Relaxed structures: Pmmn Cu3Sn(100) on P-3m1 PtSe2(0001)

4 cells of Cu3Sn(100) on 9 of PtSe2(0001), with [01-2] along [11-20]; the film is strained by +2.5% and +1.9% in the plane and −1.8% along its normal. The learned potential PET-MAD placed the film on the substrate, for up to three pairs of terminations. DFT then relaxed up to 6 Å on each side of the interface, with the rest of the substrate held and the rest of the film rigid, and the same atoms of each slab alone.

The interface (72 Cu, 27 Pt, 54 Se and 24 Sn atoms), relaxed in r2SCAN+rVV10:
177
Lattice="11.1908 0 0 -5.5954 9.6915 0 0 0 40.32" pbc="T T F"
Se 1.87 1.076 7.058
Se 5.601 1.076 7.058
Se 9.331 1.076 7.058
Se 0.005 4.306 7.058
Se 3.736 4.306 7.058
Se 7.466 4.306 7.058
Se -1.86 7.537 7.058
Se 1.871 7.537 7.058
Se 5.601 7.537 7.058
Pt -1.86 3.229 8.363
Pt 1.87 3.229 8.363
Pt 5.601 3.229 8.363
Pt -3.725 6.46 8.363
Pt 0.005 6.46 8.363
Pt 3.736 6.46 8.363
Pt -5.59 9.691 8.363
Pt -1.86 9.691 8.363
Pt 1.87 9.691 8.363
Se 0.003 2.152 9.649
Se 3.733 2.152 9.649
Se 7.463 2.152 9.649
Se -1.863 5.383 9.649
Se 1.868 5.383 9.649
Se 5.598 5.383 9.649
Se -3.728 8.614 9.649
Se 0.003 8.614 9.649
Se 3.733 8.614 9.649
Se 1.865 1.077 12.349
Se 5.595 1.077 12.349
Se 9.326 1.077 12.349
Se 0 4.307 12.349
Se 3.73 4.307 12.349
Se 7.461 4.307 12.349
Se -1.865 7.538 12.349
Se 1.865 7.538 12.349
Se 5.595 7.538 12.349
Pt 0 0 13.652
Pt 3.73 0 13.652
Pt 7.461 0 13.652
Pt -1.865 3.231 13.652
Pt 1.865 3.231 13.652
Pt 5.595 3.231 13.652
Pt -3.73 6.461 13.652
Pt 0 6.461 13.652
Pt 3.73 6.461 13.652
Se 0 2.154 14.955
Se 3.73 2.154 14.955
Se 7.461 2.154 14.955
Se -1.865 5.384 14.955
Se 1.865 5.384 14.955
Se 5.595 5.384 14.955
Se -3.73 8.615 14.955
Se 0 8.615 14.955
Se 3.73 8.615 14.955
Se 3.705 4.29 17.434
Se 5.685 1.015 17.543
Se 1.818 1.092 17.546
Se 7.521 4.281 17.518
Se 5.598 7.575 17.456
Se -0.017 4.288 17.649
Se -1.778 7.493 17.556
Se 1.827 7.557 17.625
Se 9.339 1.09 17.657
Pt 5.609 3.222 18.73
Pt 3.754 6.442 18.744
Pt -3.718 6.459 18.752
Pt -1.809 9.659 18.776
Pt 1.872 3.224 18.857
Pt -5.585 9.681 18.883
Pt 9.326 3.228 18.953
Pt 0.017 6.45 18.952
Pt 1.883 9.674 18.954
Se 3.761 2.135 20.011
Se 5.601 5.369 20.054
Se -3.688 8.61 20.058
Se 7.401 2.224 20.21
Se -1.961 5.391 20.22
Se 2.002 5.37 20.185
Se 3.801 8.487 20.198
Se 0.011 8.612 20.428
Se 0.053 2.117 20.453
Cu 2.78 5.177 22.537
Cu 5.399 5.412 22.486
Cu 4.302 7.822 22.546
Cu 5.575 0.451 22.639
Cu 1.334 2.811 22.645
Cu 7.034 2.815 22.57
Sn 4.204 2.863 22.64
Cu -2.707 5.316 22.574
Sn -4.183 7.718 22.649
Cu -1.401 7.749 22.648
Cu 1.145 7.878 22.616
Sn 8.429 0.463 22.69
Cu 0.016 0.552 22.661
Cu 2.613 0.559 22.722
Cu -1.494 2.938 22.676
Sn 0.031 5.276 22.681
Sn 6.895 4.562 24.611
Sn 2.698 6.977 24.587
Cu 5.801 1.966 24.685
Cu 2.672 2.099 24.722
Cu 8.326 2.198 24.729
Cu 1.579 4.398 24.703
Cu -1.527 4.505 24.723
Cu 4.127 4.645 24.676
Cu -2.603 6.804 24.695
Cu 5.428 6.909 24.683
Cu -0.061 7.015 24.729
Cu 4.365 9.24 24.711
Cu 1.286 9.349 24.732
Cu -4.285 9.429 24.723
Sn -0.096 2.133 24.813
Sn -1.479 9.391 24.756
Cu -0.015 0.34 26.821
Sn 8.418 0.446 26.791
Cu 5.667 0.506 26.809
Cu 2.549 0.603 26.804
Sn 4.235 2.887 26.766
Cu 6.988 2.858 26.786
Cu -1.655 3.034 26.821
Cu 1.497 2.956 26.822
Cu -2.776 5.324 26.786
Sn 0.029 5.292 26.79
Cu 2.817 5.29 26.776
Cu 5.385 5.426 26.787
Cu -1.401 7.646 26.809
Sn -4.183 7.692 26.771
Cu 4.216 7.719 26.778
Cu 1.189 7.851 26.797
Sn -0.077 2.119 28.838
Sn 6.917 4.542 28.838
Sn 2.721 6.965 28.838
Sn -1.476 9.388 28.838
Cu 5.729 1.998 28.918
Cu 2.689 2.1 28.896
Cu 8.32 2.157 28.896
Cu 1.533 4.421 28.918
Cu -1.507 4.523 28.896
Cu 4.123 4.58 28.896
Cu -2.664 6.844 28.918
Cu 5.487 6.946 28.896
Cu -0.073 7.002 28.896
Cu 4.33 9.267 28.918
Cu -4.27 9.425 28.896
Cu 1.29 9.369 28.896
Cu 2.695 0.522 30.949
Cu -1.501 2.945 30.949
Cu 5.493 5.368 30.949
Cu 1.296 7.79 30.949
Cu 5.535 0.412 30.971
Cu 0.015 0.535 30.97
Sn 8.365 0.479 31.007
Cu 1.338 2.835 30.971
Sn 4.169 2.902 31.007
Cu 7.009 2.958 30.97
Cu -2.858 5.258 30.971
Sn -0.028 5.325 31.007
Cu 2.813 5.381 30.97
Sn -4.224 7.747 31.007
Cu 4.136 7.681 30.971
Cu -1.384 7.804 30.97
Cu 2.641 2.034 32.991
Cu 5.79 1.967 32.958
Cu 8.354 2.236 32.992
Cu 1.593 4.39 32.958
Cu -1.556 4.457 32.991
Cu 4.158 4.659 32.992
Cu -2.603 6.813 32.958
Cu 5.439 6.879 32.991
Cu -0.039 7.081 32.992
Cu 4.391 9.236 32.958
Cu 1.242 9.302 32.991
Cu -4.235 9.504 32.992
Sn -0.086 2.127 33.306
Sn 6.908 4.55 33.306
Sn 2.712 6.973 33.306
Sn -1.485 9.396 33.306

The strained slab of Pmmn Cu3Sn(100) alone (72 Cu and 24 Sn atoms), relaxed in r2SCAN+rVV10:
96
Lattice="11.1908 0 0 -5.5954 9.6915 0 0 0 24" pbc="T T F"
Sn 8.442 0.44 6.524
Sn 4.239 2.847 6.523
Sn 0.042 5.273 6.524
Sn -4.144 7.71 6.524
Cu 0.022 0.417 6.84
Cu 5.691 0.542 6.837
Cu 7.008 2.726 6.846
Cu 1.447 2.885 6.84
Cu 2.751 5.071 6.842
Cu -2.656 5.373 6.846
Cu -1.422 7.604 6.837
Cu 4.376 7.886 6.842
Cu 2.577 0.588 6.887
Cu -1.613 3.006 6.887
Cu 5.273 5.492 6.908
Cu 1.097 7.903 6.907
Sn 6.941 4.529 8.795
Sn 2.772 6.936 8.764
Sn -1.431 9.362 8.834
Cu 8.323 2.036 8.872
Sn -0.05 2.104 8.874
Cu 5.64 2.053 8.88
Cu 2.797 2.165 8.86
Cu 4.109 4.432 8.869
Cu 1.43 4.462 8.883
Cu -1.4 4.578 8.871
Cu -2.756 6.894 8.88
Cu -0.088 6.852 8.861
Cu 5.609 7.031 8.869
Cu -4.274 9.3 8.86
Cu 4.243 9.335 8.883
Cu 1.414 9.456 8.861
Cu 5.668 0.482 10.944
Cu 2.564 0.595 10.914
Cu 7 2.824 10.936
Cu -1.644 3.025 10.929
Cu -2.745 5.33 10.936
Cu 2.813 5.262 10.93
Cu 5.374 5.434 10.909
Cu -1.382 7.653 10.943
Cu 4.241 7.737 10.93
Cu 1.188 7.851 10.896
Cu 0.007 0.364 10.952
Sn 8.432 0.436 11.01
Cu 1.484 2.924 10.952
Sn 4.237 2.859 11.009
Sn 0.039 5.284 11.01
Sn -4.156 7.705 11.009
Sn -0.067 2.113 12.997
Sn 6.927 4.535 12.997
Sn 2.731 6.958 12.997
Sn -1.466 9.381 12.997
Cu 5.739 1.992 13.077
Cu 2.699 2.094 13.055
Cu 8.33 2.15 13.055
Cu 1.542 4.414 13.077
Cu -1.497 4.517 13.055
Cu 4.133 4.573 13.055
Cu -2.654 6.837 13.077
Cu 5.497 6.94 13.055
Cu -0.063 6.996 13.055
Cu 4.34 9.26 13.077
Cu -4.26 9.419 13.055
Cu 1.3 9.363 13.055
Cu 5.545 0.406 15.13
Cu 0.025 0.528 15.129
Cu 2.705 0.515 15.108
Cu 1.348 2.828 15.13
Cu -1.492 2.938 15.108
Cu 7.019 2.951 15.129
Cu -2.849 5.251 15.13
Cu 2.823 5.374 15.129
Cu 5.503 5.361 15.108
Cu 4.146 7.674 15.13
Cu -1.374 7.797 15.129
Cu 1.306 7.784 15.108
Sn 8.375 0.472 15.165
Sn 4.179 2.895 15.165
Sn -0.018 5.318 15.165
Sn -4.214 7.741 15.165
Cu 5.8 1.961 17.116
Cu 1.603 4.384 17.116
Cu -2.593 6.807 17.116
Cu 4.401 9.23 17.116
Cu 2.651 2.027 17.15
Cu 8.364 2.229 17.151
Cu -1.546 4.45 17.15
Cu 4.168 4.652 17.151
Cu 5.449 6.873 17.15
Cu -0.029 7.075 17.151
Cu 1.252 9.296 17.15
Cu -4.225 9.498 17.151
Sn -0.076 2.12 17.465
Sn 6.918 4.543 17.465
Sn 2.721 6.966 17.465
Sn -1.475 9.389 17.465
